Relaxed structures from a DFT study of Re on W's site at the top of the slip by 1/2[1-11] on (110) in W (Im-3m)

They can include metastable forms and reference structures, such as a clean host or a free molecule. Learned potentials proposed many of the starting structures, and made any amorphous part.

A guest at one site (ReW119), relaxed in r2SCAN with the slip held:
120
Lattice="7.3183 -5.1748 0 1.8296 10.3497 0 0.4574 -1.2937 22.5901" pbc="T T T"
W 5.489 -3.881 1.029
W 1.83 -1.294 1.029
W 4.574 -1.294 1.029
W 7.318 -1.294 1.03
W 0.915 1.294 1.029
W 3.659 1.294 1.029
W 6.403 1.294 1.029
W 2.744 3.881 1.029
W 5.489 3.881 1.031
W 8.233 3.881 1.029
W 1.829 6.469 1.031
W 4.574 6.469 1.028
W 7.318 -5.175 3.272
W 3.659 -2.588 3.273
W 6.403 -2.587 3.273
W 2.745 0 3.272
W 5.489 0 3.274
W 8.232 0.001 3.271
W 1.83 2.588 3.272
W 4.575 2.587 3.272
W 7.318 2.587 3.274
W 3.659 5.175 3.274
W 6.403 5.175 3.271
W 2.745 7.761 3.272
W 5.489 -3.882 5.515
W 1.827 -1.294 5.513
W 4.574 -1.294 5.513
W 7.32 -1.294 5.514
W 0.915 1.294 5.513
W 3.659 1.294 5.515
W 6.403 1.293 5.514
W 2.746 3.884 5.509
W 5.489 3.881 5.513
W 8.231 3.879 5.509
W 1.83 6.469 5.515
W 4.574 6.469 5.514
W 7.319 -5.172 7.748
W 6.401 -2.585 7.741
W 2.747 -0.003 7.742
W 1.829 2.585 7.749
W 4.573 2.588 7.748
W 7.319 2.59 7.749
W 3.658 5.172 7.749
W 6.404 5.174 7.748
W 3.655 -2.585 7.751
W 5.493 -0.002 7.751
W 8.235 -0.004 7.751
W 2.742 7.766 7.75
Re 0.914 1.293 9.922
W 5.495 -3.878 9.974
W 1.821 -1.271 10
W 4.575 -1.294 9.99
W 7.328 -1.317 10
W 3.652 1.291 9.975
W 6.409 1.289 9.986
W 2.741 3.87 9.995
W 5.489 3.881 9.993
W 8.236 3.893 9.995
W 1.83 6.47 9.986
W 4.57 6.473 9.986
W 6.871 -3.873 12.382
W 3.2 -1.299 12.427
W 5.949 -1.289 12.428
W 2.276 1.287 12.384
W 5.024 1.298 12.415
W 7.772 1.295 12.422
W 1.374 3.899 12.44
W 4.115 3.883 12.429
W 6.863 3.879 12.429
W 3.206 6.468 12.422
W 5.953 6.464 12.414
W 2.285 9.038 12.438
W 5.036 -2.592 14.658
W 7.777 -2.592 14.653
W 1.37 0.004 14.652
W 4.112 0.004 14.658
W 6.856 0.003 14.666
W 3.201 2.586 14.661
W 5.945 2.587 14.664
W 8.692 2.586 14.666
W 2.286 5.176 14.666
W 5.033 5.176 14.663
W 7.777 5.176 14.66
W 4.121 7.76 14.666
W 6.862 -3.881 16.894
W 3.202 -1.293 16.893
W 5.946 -1.294 16.894
W 2.286 1.293 16.894
W 5.03 1.294 16.897
W 7.775 1.294 16.898
W 1.371 3.881 16.896
W 4.116 3.881 16.896
W 6.861 3.882 16.896
W 3.203 6.469 16.898
W 5.947 6.468 16.897
W 2.288 9.056 16.896
W 5.032 -2.587 19.135
W 7.775 -2.588 19.136
W 1.373 0.001 19.135
W 4.117 0 19.136
W 6.861 0 19.136
W 3.201 2.587 19.135
W 5.946 2.587 19.136
W 8.691 2.588 19.136
W 2.287 5.174 19.136
W 5.032 5.175 19.136
W 7.776 5.175 19.136
W 4.117 7.763 19.137
W 6.861 -3.881 21.379
W 3.202 -1.293 21.38
W 5.946 -1.294 21.38
W 2.287 1.294 21.38
W 5.031 1.294 21.379
W 7.775 1.293 21.38
W 1.372 3.881 21.379
W 4.116 3.881 21.38
W 6.861 3.881 21.38
W 3.202 6.469 21.379
W 5.946 6.468 21.379
W 2.287 9.056 21.38

A guest at one site (ReW119), relaxed in r2SCAN with the slip held:
120
Lattice="7.3183 -5.1748 0 1.8296 10.3497 0 0.4574 -1.2937 22.5901" pbc="T T T"
W 5.488 -3.881 1.031
W 1.83 -1.294 1.031
W 4.574 -1.294 1.03
W 7.318 -1.293 1.029
W 0.914 1.294 1.03
W 3.659 1.294 1.029
W 6.403 1.294 1.03
W 2.744 3.881 1.03
W 5.489 3.881 1.029
W 8.233 3.881 1.03
W 1.83 6.468 1.029
W 4.574 6.468 1.03
W 7.318 -5.175 3.275
W 3.659 -2.587 3.277
W 6.404 -2.588 3.274
W 2.744 0 3.274
W 5.488 0 3.273
W 8.233 0 3.272
W 1.83 2.588 3.271
W 4.574 2.588 3.272
W 7.318 2.587 3.271
W 3.659 5.175 3.273
W 6.404 5.174 3.274
W 2.744 7.762 3.274
W 5.493 -3.884 5.517
W 1.825 -1.291 5.517
W 4.574 -1.293 5.515
W 7.319 -1.296 5.513
W 0.914 1.292 5.515
W 3.656 1.294 5.513
W 6.405 1.296 5.512
W 2.743 3.879 5.512
W 5.491 3.881 5.513
W 8.234 3.883 5.515
W 1.829 6.471 5.513
W 4.574 6.468 5.515
Re 7.318 -5.175 7.745
W 3.659 -2.587 7.743
W 6.405 -2.591 7.744
W 2.738 0 7.747
W 5.492 0.003 7.745
W 8.233 0 7.745
W 1.824 2.581 7.744
W 4.574 2.587 7.745
W 7.323 2.594 7.744
W 3.656 5.172 7.744
W 6.41 5.175 7.747
W 2.743 7.766 7.744
W 5.491 -3.882 9.976
W 1.827 -1.293 9.976
W 4.572 -1.292 9.983
W 7.319 -1.294 9.986
W 0.911 1.298 9.979
W 3.655 1.294 9.984
W 6.405 1.297 9.986
W 2.743 3.878 9.985
W 5.492 3.881 9.984
W 8.236 3.876 9.979
W 1.829 6.469 9.985
W 4.576 6.467 9.983
W 6.864 -3.877 12.413
W 3.2 -1.294 12.415
W 5.946 -1.292 12.421
W 2.287 1.293 12.421
W 5.03 1.294 12.421
W 7.775 1.293 12.421
W 1.373 3.881 12.421
W 4.118 3.881 12.422
W 6.861 3.882 12.421
W 3.202 6.467 12.421
W 5.948 6.469 12.415
W 2.284 9.052 12.412
W 5.031 -2.587 14.661
W 7.776 -2.587 14.662
W 1.372 0 14.66
W 4.116 0 14.663
W 6.861 0 14.663
W 3.202 2.588 14.663
W 5.946 2.587 14.663
W 8.69 2.587 14.662
W 2.287 5.175 14.662
W 5.032 5.175 14.663
W 7.776 5.175 14.66
W 4.116 7.762 14.66
W 6.861 -3.881 16.896
W 3.202 -1.294 16.896
W 5.946 -1.294 16.897
W 2.286 1.293 16.896
W 5.031 1.294 16.897
W 7.776 1.294 16.897
W 1.372 3.881 16.897
W 4.117 3.881 16.897
W 6.861 3.882 16.897
W 3.202 6.469 16.897
W 5.946 6.469 16.896
W 2.287 9.056 16.896
W 5.031 -2.587 19.137
W 7.775 -2.588 19.136
W 1.372 0 19.136
W 4.116 0 19.136
W 6.861 0 19.137
W 3.202 2.587 19.137
W 5.946 2.587 19.137
W 8.691 2.588 19.137
W 2.287 5.175 19.136
W 5.032 5.175 19.137
W 7.776 5.175 19.136
W 4.117 7.762 19.136
W 6.861 -3.881 21.381
W 3.202 -1.294 21.381
W 5.946 -1.294 21.38
W 2.287 1.294 21.38
W 5.031 1.294 21.381
W 7.776 1.294 21.38
W 1.372 3.881 21.381
W 4.117 3.881 21.38
W 6.861 3.881 21.381
W 3.202 6.469 21.381
W 5.946 6.468 21.38
W 2.287 9.056 21.38

A guest at one site (ReW119), relaxed in r2SCAN with the slip held:
120
Lattice="7.3183 -5.1748 0 1.8296 10.3497 0 0.4574 -1.2937 22.5901" pbc="T T T"
W 5.49 -3.882 1.032
W 1.829 -1.293 1.031
W 4.574 -1.294 1.034
W 7.319 -1.294 1.031
W 0.915 1.294 1.033
W 3.658 1.294 1.032
W 6.403 1.293 1.03
W 2.745 3.882 1.029
W 5.489 3.881 1.03
W 8.233 3.881 1.028
W 1.83 6.468 1.03
W 4.574 6.469 1.03
W 7.32 -5.173 3.276
W 3.659 -2.588 3.275
W 6.407 -2.59 3.276
W 2.741 0.003 3.276
W 5.489 0 3.275
W 8.234 -0.002 3.273
W 1.828 2.585 3.276
W 4.572 2.587 3.273
W 7.32 2.589 3.272
W 3.658 5.173 3.272
W 6.406 5.175 3.273
W 2.744 7.765 3.273
W 5.494 -3.882 5.511
W 1.828 -1.289 5.511
W 4.574 -1.294 5.51
W 7.321 -1.298 5.511
Re 0.915 1.293 5.512
W 3.654 1.294 5.512
W 6.406 1.297 5.51
W 2.74 3.876 5.51
W 5.489 3.881 5.511
W 8.237 3.887 5.51
W 1.83 6.469 5.511
W 4.571 6.465 5.51
W 7.321 -5.173 7.739
W 3.66 -2.588 7.74
W 6.407 -2.59 7.738
W 2.741 0.002 7.738
W 5.488 0.001 7.74
W 8.234 -0.002 7.742
W 1.827 2.586 7.739
W 4.571 2.588 7.742
W 7.32 2.59 7.744
W 3.658 5.173 7.744
W 6.406 5.175 7.742
W 2.743 7.765 7.742
W 5.491 -3.883 9.982
W 1.83 -1.294 9.982
W 4.574 -1.294 9.979
W 7.318 -1.293 9.982
W 0.915 1.294 9.979
W 3.657 1.296 9.982
W 6.403 1.294 9.984
W 2.745 3.881 9.987
W 5.489 3.881 9.985
W 8.232 3.881 9.987
W 1.83 6.468 9.985
W 4.574 6.469 9.984
W 6.861 -3.881 12.418
W 3.202 -1.294 12.418
W 5.946 -1.294 12.418
W 2.287 1.293 12.419
W 5.031 1.293 12.419
W 7.776 1.293 12.42
W 1.372 3.881 12.422
W 4.116 3.882 12.421
W 6.861 3.88 12.421
W 3.202 6.469 12.421
W 5.946 6.469 12.419
W 2.287 9.056 12.422
W 5.031 -2.587 14.662
W 7.775 -2.588 14.663
W 1.373 0 14.662
W 4.117 0 14.662
W 6.86 0 14.663
W 3.202 2.587 14.663
W 5.946 2.587 14.663
W 8.691 2.587 14.663
W 2.287 5.175 14.663
W 5.032 5.175 14.663
W 7.776 5.175 14.663
W 4.117 7.762 14.663
W 6.861 -3.881 16.897
W 3.202 -1.294 16.897
W 5.946 -1.294 16.897
W 2.287 1.294 16.897
W 5.031 1.294 16.897
W 7.776 1.294 16.898
W 1.372 3.881 16.897
W 4.117 3.881 16.898
W 6.861 3.881 16.898
W 3.202 6.469 16.897
W 5.946 6.469 16.898
W 2.287 9.056 16.898
W 5.031 -2.587 19.138
W 7.776 -2.588 19.138
W 1.372 0 19.137
W 4.117 0 19.138
W 6.861 0 19.138
W 3.202 2.588 19.137
W 5.946 2.587 19.138
W 8.691 2.587 19.137
W 2.287 5.175 19.138
W 5.031 5.175 19.137
W 7.776 5.175 19.138
W 4.117 7.762 19.138
W 6.861 -3.881 21.382
W 3.202 -1.294 21.382
W 5.946 -1.294 21.382
W 2.287 1.294 21.381
W 5.031 1.294 21.38
W 7.776 1.294 21.381
W 1.372 3.881 21.38
W 4.117 3.881 21.381
W 6.861 3.881 21.38
W 3.202 6.468 21.38
W 5.946 6.468 21.382
W 2.287 9.056 21.381

A guest at one site (ReW119), relaxed in r2SCAN with the slip held:
120
Lattice="7.3183 -5.1748 0 1.8296 10.3497 0 0.4574 -1.2937 22.5901" pbc="T T T"
W 5.492 -3.884 1.034
W 1.826 -1.291 1.034
W 4.574 -1.293 1.032
W 7.319 -1.296 1.03
W 0.913 1.291 1.034
W 3.657 1.294 1.031
W 6.405 1.296 1.029
W 2.743 3.879 1.029
W 5.491 3.881 1.031
W 8.235 3.883 1.033
W 1.829 6.471 1.03
W 4.574 6.468 1.032
Re 7.319 -5.175 3.271
W 3.659 -2.587 3.271
W 6.406 -2.592 3.271
W 2.74 0 3.271
W 5.491 0.004 3.271
W 8.233 0 3.271
W 1.826 2.582 3.271
W 4.574 2.587 3.271
W 7.322 2.593 3.271
W 3.656 5.171 3.271
W 6.408 5.174 3.271
W 2.742 7.767 3.271
W 5.492 -3.883 5.505
W 1.827 -1.292 5.505
W 4.574 -1.293 5.506
W 7.319 -1.296 5.508
W 0.912 1.291 5.506
W 3.657 1.293 5.508
W 6.405 1.296 5.51
W 2.743 3.879 5.51
W 5.491 3.881 5.508
W 8.235 3.884 5.506
W 1.829 6.471 5.508
W 4.574 6.468 5.506
W 7.318 -5.175 7.739
W 3.659 -2.588 7.738
W 6.404 -2.588 7.741
W 2.743 0.001 7.741
W 5.489 -0.001 7.742
W 8.233 0 7.743
W 1.83 2.588 7.744
W 4.574 2.587 7.743
W 7.318 2.587 7.744
W 3.659 5.175 7.742
W 6.405 5.174 7.741
W 2.744 7.763 7.741
W 5.489 -3.881 9.983
W 1.83 -1.294 9.983
W 4.574 -1.293 9.983
W 7.318 -1.294 9.985
W 0.914 1.293 9.984
W 3.659 1.293 9.985
W 6.404 1.294 9.983
W 2.744 3.881 9.983
W 5.488 3.882 9.985
W 8.234 3.882 9.984
W 1.83 6.469 9.985
W 4.574 6.469 9.983
W 6.861 -3.881 12.421
W 3.202 -1.293 12.42
W 5.946 -1.294 12.421
W 2.286 1.294 12.421
W 5.031 1.294 12.421
W 7.776 1.293 12.42
W 1.372 3.882 12.421
W 4.117 3.881 12.421
W 6.861 3.881 12.421
W 3.202 6.469 12.421
W 5.946 6.468 12.42
W 2.287 9.056 12.421
W 5.031 -2.587 14.664
W 7.775 -2.587 14.663
W 1.372 0 14.663
W 4.116 0 14.663
W 6.861 0 14.664
W 3.202 2.588 14.664
W 5.946 2.587 14.664
W 8.691 2.587 14.664
W 2.287 5.175 14.663
W 5.031 5.175 14.664
W 7.776 5.175 14.663
W 4.117 7.762 14.663
W 6.861 -3.881 16.899
W 3.202 -1.294 16.899
W 5.946 -1.294 16.898
W 2.287 1.294 16.898
W 5.031 1.294 16.899
W 7.776 1.293 16.898
W 1.372 3.881 16.899
W 4.117 3.881 16.898
W 6.861 3.881 16.899
W 3.202 6.469 16.899
W 5.946 6.468 16.898
W 2.287 9.056 16.898
W 5.031 -2.587 19.139
W 7.775 -2.587 19.138
W 1.372 0 19.138
W 4.117 0 19.138
W 6.861 0 19.139
W 3.202 2.587 19.138
W 5.946 2.587 19.137
W 8.691 2.588 19.138
W 2.287 5.175 19.138
W 5.031 5.175 19.139
W 7.775 5.175 19.139
W 4.117 7.762 19.139
W 6.862 -3.882 21.383
W 3.201 -1.293 21.383
W 5.946 -1.294 21.381
W 2.287 1.294 21.38
W 5.031 1.294 21.381
W 7.775 1.293 21.38
W 1.372 3.881 21.381
W 4.117 3.881 21.381
W 6.862 3.88 21.383
W 3.201 6.469 21.383
W 5.946 6.468 21.386
W 2.287 9.056 21.384

A guest at one site (ReW119), relaxed in r2SCAN with the slip held:
120
Lattice="7.3183 -5.1748 0 1.8296 10.3497 0 0.4574 -1.2937 22.5901" pbc="T T T"
W 5.493 -3.881 1.028
W 1.828 -1.289 1.028
W 4.574 -1.294 1.028
W 7.32 -1.298 1.029
Re 0.915 1.293 1.029
W 3.654 1.294 1.029
W 6.406 1.298 1.028
W 2.74 3.875 1.028
W 5.489 3.881 1.028
W 8.237 3.887 1.028
W 1.83 6.469 1.028
W 4.571 6.465 1.028
W 7.32 -5.173 3.266
W 3.659 -2.588 3.267
W 6.407 -2.59 3.265
W 2.741 0.002 3.265
W 5.489 0 3.267
W 8.234 -0.002 3.269
W 1.828 2.585 3.267
W 4.572 2.587 3.269
W 7.32 2.59 3.27
W 3.658 5.173 3.27
W 6.406 5.175 3.269
W 2.744 7.764 3.269
W 5.489 -3.882 5.507
W 1.829 -1.293 5.507
W 4.574 -1.294 5.504
W 7.319 -1.294 5.507
W 0.915 1.294 5.506
W 3.658 1.294 5.507
W 6.403 1.293 5.508
W 2.745 3.881 5.51
W 5.489 3.881 5.509
W 8.232 3.881 5.51
W 1.83 6.469 5.509
W 4.574 6.469 5.508
W 7.318 -5.175 7.743
W 3.659 -2.587 7.742
W 6.403 -2.587 7.741
W 2.745 0 7.741
W 5.489 0 7.742
W 8.233 0 7.743
W 1.829 2.587 7.742
W 4.574 2.587 7.743
W 7.319 2.587 7.742
W 3.659 5.175 7.742
W 6.403 5.175 7.743
W 2.744 7.762 7.743
W 5.489 -3.881 9.985
W 1.83 -1.293 9.985
W 4.574 -1.294 9.985
W 7.318 -1.294 9.985
W 0.915 1.294 9.985
W 3.659 1.293 9.984
W 6.403 1.293 9.985
W 2.745 3.881 9.985
W 5.489 3.881 9.984
W 8.233 3.881 9.985
W 1.829 6.468 9.984
W 4.574 6.469 9.985
W 6.861 -3.881 12.422
W 3.202 -1.294 12.421
W 5.946 -1.294 12.422
W 2.287 1.294 12.422
W 5.031 1.294 12.422
W 7.775 1.294 12.422
W 1.372 3.881 12.421
W 4.117 3.881 12.422
W 6.861 3.881 12.421
W 3.202 6.468 12.421
W 5.947 6.469 12.422
W 2.287 9.056 12.422
W 5.031 -2.587 14.665
W 7.776 -2.588 14.665
W 1.372 0 14.664
W 4.116 0 14.665
W 6.861 0 14.664
W 3.202 2.587 14.664
W 5.946 2.587 14.665
W 8.691 2.587 14.664
W 2.287 5.175 14.665
W 5.031 5.175 14.664
W 7.776 5.175 14.665
W 4.117 7.762 14.665
W 6.861 -3.881 16.9
W 3.202 -1.294 16.9
W 5.946 -1.294 16.9
W 2.287 1.294 16.899
W 5.031 1.294 16.899
W 7.776 1.294 16.899
W 1.372 3.881 16.898
W 4.117 3.881 16.899
W 6.861 3.881 16.898
W 3.202 6.468 16.898
W 5.946 6.469 16.9
W 2.287 9.056 16.899
W 5.031 -2.587 19.143
W 7.777 -2.588 19.14
W 1.372 0 19.141
W 4.116 0.001 19.14
W 6.861 0 19.139
W 3.202 2.588 19.137
W 5.946 2.587 19.138
W 8.69 2.587 19.137
W 2.287 5.175 19.138
W 5.032 5.175 19.139
W 7.777 5.174 19.14
W 4.116 7.763 19.14
W 6.864 -3.884 21.385
W 3.198 -1.291 21.385
W 5.946 -1.293 21.383
W 2.285 1.291 21.385
W 5.029 1.293 21.382
W 7.777 1.296 21.38
W 1.373 3.879 21.382
W 4.115 3.879 21.381
W 6.863 3.881 21.382
W 3.201 6.471 21.382
W 5.946 6.468 21.383
W 2.289 9.059 21.385
